Relaxed structures: Fm-3m BaO(100) on Pnnm PtO2(110)

5 cells of BaO(100) on 4 of PtO2(110), with [031] along [1-12]; the film is strained by +3.5% and +2.3% in the plane and −1.6% along its normal. The learned potential PET-MAD placed the film on the substrate, for up to three pairs of terminations. DFT then relaxed up to 6 Å on each side of the interface, with the rest of the substrate held and the rest of the film rigid, and the same atoms of each slab alone.

The interface (35 Ba, 147 O and 56 Pt atoms), relaxed in r2SCAN+rVV10:
238
Lattice="6.3087 6.3826 0 -6.3087 6.3826 0 0 0 53.76" pbc="T T F"
O -0.003 3.169 6.907
O -3.157 9.551 6.907
O -0.003 9.551 6.907
O 3.151 9.551 6.907
O -4.733 5.237 7.828
O -1.579 5.237 7.828
O 1.576 5.237 7.828
O 4.73 5.237 7.828
Pt -0.003 0.066 8.103
Pt -1.58 3.268 8.105
Pt 1.574 3.268 8.105
Pt -3.157 6.448 8.103
Pt -0.003 6.449 8.103
Pt 3.151 6.448 8.103
O -4.735 7.67 8.113
O -1.58 7.67 8.113
O 1.574 7.67 8.113
O 4.728 7.67 8.113
Pt -1.58 9.65 8.105
Pt 1.574 9.65 8.105
O -3.157 3.429 9.361
O -0.003 3.429 9.361
O 3.152 3.429 9.361
O -0.003 9.811 9.361
O -3.154 6.037 10.099
O 0 6.037 10.099
O 3.154 6.037 10.099
O 0 12.42 10.099
O -1.578 1.908 10.994
O 1.577 1.908 10.994
O -1.578 8.29 10.994
O 1.577 8.29 10.994
Pt -0.001 3.126 11.315
Pt -4.732 6.321 11.316
Pt -1.578 6.321 11.316
Pt 1.577 6.321 11.316
Pt 4.731 6.321 11.316
Pt -3.155 9.508 11.315
Pt -0.001 9.508 11.315
Pt 3.153 9.508 11.315
O -1.579 4.341 11.623
O 1.576 4.341 11.623
O -1.579 10.723 11.623
O 1.576 10.723 11.623
O 0 0.242 12.528
O -3.154 6.625 12.528
O 0 6.625 12.528
O 3.154 6.625 12.528
O 0 2.8 13.297
O -3.154 9.182 13.297
O 0 9.182 13.297
O 3.154 9.182 13.297
O -4.731 5.104 14.189
O -1.577 5.104 14.189
O 1.577 5.104 14.189
O 4.731 5.104 14.189
Pt -1.577 3.125 14.508
Pt 1.577 3.125 14.508
Pt -3.154 6.316 14.508
Pt 0 6.316 14.508
Pt 3.154 6.316 14.508
Pt -1.577 9.508 14.508
Pt 1.577 9.508 14.508
Pt 0 12.699 14.508
O -4.731 7.529 14.827
O -1.577 7.529 14.827
O 1.577 7.529 14.827
O 4.731 7.529 14.827
O -3.154 3.45 15.719
O 0 3.45 15.719
O 3.154 3.45 15.719
O 0 9.833 15.719
O -3.154 6.008 16.488
O 0 6.008 16.488
O 3.154 6.008 16.488
O 0 12.39 16.488
O -1.577 1.929 17.38
O 1.577 1.929 17.38
O -1.577 8.312 17.38
O 1.577 8.312 17.38
Pt 0 3.142 17.699
Pt -4.731 6.333 17.699
Pt -1.577 6.333 17.699
Pt 1.577 6.333 17.699
Pt 4.732 6.333 17.699
Pt -3.154 9.524 17.699
Pt 0 9.524 17.699
Pt 3.154 9.524 17.699
O -1.577 4.354 18.018
O 1.577 4.354 18.018
O -1.577 10.737 18.018
O 1.577 10.737 18.018
O 0 0.276 18.91
O -3.154 6.658 18.91
O 0 6.658 18.91
O 3.154 6.658 18.91
O 0 2.833 19.68
O -3.154 9.215 19.68
O 0 9.216 19.68
O 3.154 9.216 19.68
O -4.731 5.137 20.572
O -1.577 5.137 20.572
O 1.577 5.137 20.572
O 4.731 5.137 20.572
Pt -1.577 3.158 20.89
Pt 1.577 3.158 20.89
Pt -3.154 6.349 20.89
Pt 0 6.349 20.89
Pt 3.154 6.349 20.89
Pt -1.577 9.541 20.89
Pt 1.577 9.541 20.89
Pt 0 12.732 20.89
O -4.731 7.562 21.209
O -1.577 7.562 21.209
O 1.577 7.562 21.209
O 4.731 7.562 21.209
O -3.154 3.483 22.102
O 0 3.483 22.102
O 3.154 3.483 22.102
O 0 9.866 22.102
O -3.154 6.041 22.871
O 0 6.041 22.871
O 3.154 6.041 22.871
O 0 12.423 22.871
O -1.567 1.929 23.768
O 1.583 1.926 23.783
O -1.582 8.319 23.772
O 1.577 8.323 23.753
Pt 0.007 3.142 24.068
Pt -4.734 6.331 24.11
Pt -1.591 6.338 24.075
Pt 1.581 6.339 24.05
Pt 4.744 6.332 24.091
Pt -3.149 9.529 24.086
Pt 0.001 9.53 24.091
Pt 3.156 9.526 24.072
O -1.574 4.356 24.377
O 1.579 4.363 24.371
O -1.576 10.745 24.439
O 1.581 10.736 24.424
O 3.154 6.642 25.241
O 0.002 6.664 25.219
O -3.165 6.58 25.333
O 0.004 0.14 25.368
O 0.017 2.803 26.019
O -3.132 9.195 26.048
O 3.157 9.188 26.018
O 0.004 9.184 26.055
O -1.581 5.084 26.948
O 1.601 5.085 26.939
Pt -1.564 3.13 27.211
Pt 1.587 3.131 27.237
O -4.735 5.081 27.172
Pt 0.01 6.279 27.203
O 4.749 5.085 27.304
Pt 3.167 6.312 27.271
Pt -1.56 9.465 27.286
Pt 1.587 9.452 27.26
Pt -3.127 6.27 27.396
Pt 0.006 12.706 27.477
O -1.538 7.49 27.643
O 1.573 7.482 27.619
O -4.703 7.543 27.724
O 4.712 7.546 27.682
O -3.121 3.251 28.469
O 3.148 3.318 28.48
O 0.002 3.367 28.453
O 0.024 9.519 28.528
O -3.01 6.006 29.368
O 6.22 6.325 29.509
Ba -1.478 2.345 30.322
Ba 1.452 10.605 30.301
Ba 3.78 5.063 30.373
Ba 0.081 6.944 30.363
Ba -3.97 8.154 30.379
O 1.357 4.45 30.833
O 2.382 8.031 30.805
O -1.577 9.053 30.895
O -1.308 2.75 33.133
Ba 1.132 4.129 33.191
Ba 2.503 7.846 33.239
O 1.29 10.671 33.203
Ba -0.027 0.245 33.326
Ba -2.567 5.427 33.275
O 3.885 5.416 33.251
O -0.122 6.637 33.267
O -3.901 7.739 33.259
Ba -1.242 9.222 33.261
O -0.044 0.276 35.935
Ba -1.305 2.829 35.935
O 1.218 4.105 35.935
O -2.567 5.382 35.935
Ba 3.742 5.382 35.935
Ba -0.043 6.658 35.935
Ba -3.829 7.935 35.935
O 2.48 7.935 35.935
O -1.305 9.211 35.935
Ba 1.218 10.488 35.935
Ba -0.044 0.276 38.65
O -1.305 2.829 38.65
Ba 1.218 4.105 38.65
Ba -2.567 5.382 38.65
O 3.742 5.382 38.65
O -0.043 6.658 38.65
O -3.829 7.935 38.65
Ba 2.48 7.935 38.65
Ba -1.305 9.211 38.65
O 1.218 10.488 38.65
O -0.044 0.276 41.365
Ba -1.305 2.829 41.365
O 1.218 4.105 41.365
O -2.567 5.382 41.365
Ba 3.742 5.382 41.365
Ba -0.043 6.658 41.365
Ba -3.829 7.935 41.365
O 2.48 7.935 41.365
O -1.305 9.211 41.365
Ba 1.218 10.488 41.365
Ba -0.041 0.28 44.098
Ba 1.221 4.11 44.098
Ba -2.564 5.386 44.098
Ba 2.483 7.939 44.098
Ba -1.302 9.216 44.098
O -1.318 2.827 44.154
O 3.729 5.38 44.154
O -0.056 6.656 44.154
O -3.841 7.933 44.154
O 1.206 10.486 44.154
O -0.045 0.26 46.649
O 1.217 4.09 46.649
O -2.568 5.366 46.649
O 2.479 7.919 46.649
O -1.306 9.196 46.649
Ba -1.308 2.828 46.764
Ba 3.739 5.381 46.764
Ba -0.047 6.658 46.764
Ba -3.832 7.934 46.764
Ba 1.215 10.488 46.764

The strained slab of Fm-3m BaO(100) alone (35 Ba and 35 O atoms), relaxed in r2SCAN+rVV10:
70
Lattice="6.3087 6.3826 0 -6.3087 6.3826 0 0 0 30.24" pbc="T T F"
Ba -1.296 2.838 7.024
Ba 3.751 5.391 7.024
Ba -0.035 6.668 7.024
Ba -3.82 7.944 7.023
Ba 1.228 10.498 7.023
O 1.189 3.881 7.14
O -2.596 5.159 7.14
O 6.236 6.434 7.14
O 2.45 7.713 7.141
O -1.335 8.988 7.141
O -1.302 2.792 9.621
O 3.746 5.344 9.621
O -0.039 6.622 9.623
O -3.825 7.899 9.622
O 1.223 10.453 9.622
Ba -0.037 0.269 9.686
Ba 1.226 4.098 9.687
Ba -2.561 5.375 9.686
Ba 2.487 7.928 9.685
Ba -1.299 9.206 9.686
O -0.038 0.24 12.411
Ba -1.3 2.793 12.411
O 1.224 4.069 12.411
O -2.561 5.346 12.411
Ba 3.747 5.346 12.411
Ba -0.038 6.622 12.411
Ba -3.823 7.899 12.411
O 2.486 7.899 12.411
O -1.3 9.175 12.411
Ba 1.224 10.452 12.411
Ba -0.038 0.24 15.127
O -1.3 2.793 15.127
Ba 1.224 4.069 15.127
Ba -2.561 5.346 15.127
O 3.747 5.346 15.127
O -0.038 6.622 15.127
O -3.823 7.899 15.127
Ba 2.486 7.899 15.127
Ba -1.3 9.175 15.127
O 1.224 10.452 15.127
O -0.038 0.24 17.842
Ba -1.3 2.793 17.842
O 1.224 4.069 17.842
O -2.561 5.346 17.842
Ba 3.747 5.346 17.842
Ba -0.038 6.622 17.842
Ba -3.823 7.899 17.842
O 2.486 7.899 17.842
O -1.3 9.175 17.842
Ba 1.224 10.452 17.842
Ba -0.035 0.244 20.574
O -1.312 2.791 20.63
Ba 1.227 4.074 20.574
O 3.735 5.344 20.63
Ba -2.558 5.35 20.574
O -0.05 6.62 20.63
O -3.836 7.897 20.63
Ba 2.489 7.903 20.574
Ba -1.297 9.18 20.574
O 1.211 10.45 20.63
O -0.039 0.224 23.125
O 1.223 4.054 23.125
O -2.562 5.33 23.125
O 2.485 7.883 23.125
O -1.301 9.16 23.125
Ba -1.303 2.792 23.241
Ba 3.744 5.345 23.241
Ba -0.041 6.622 23.241
Ba -3.826 7.898 23.241
Ba 1.221 10.451 23.241
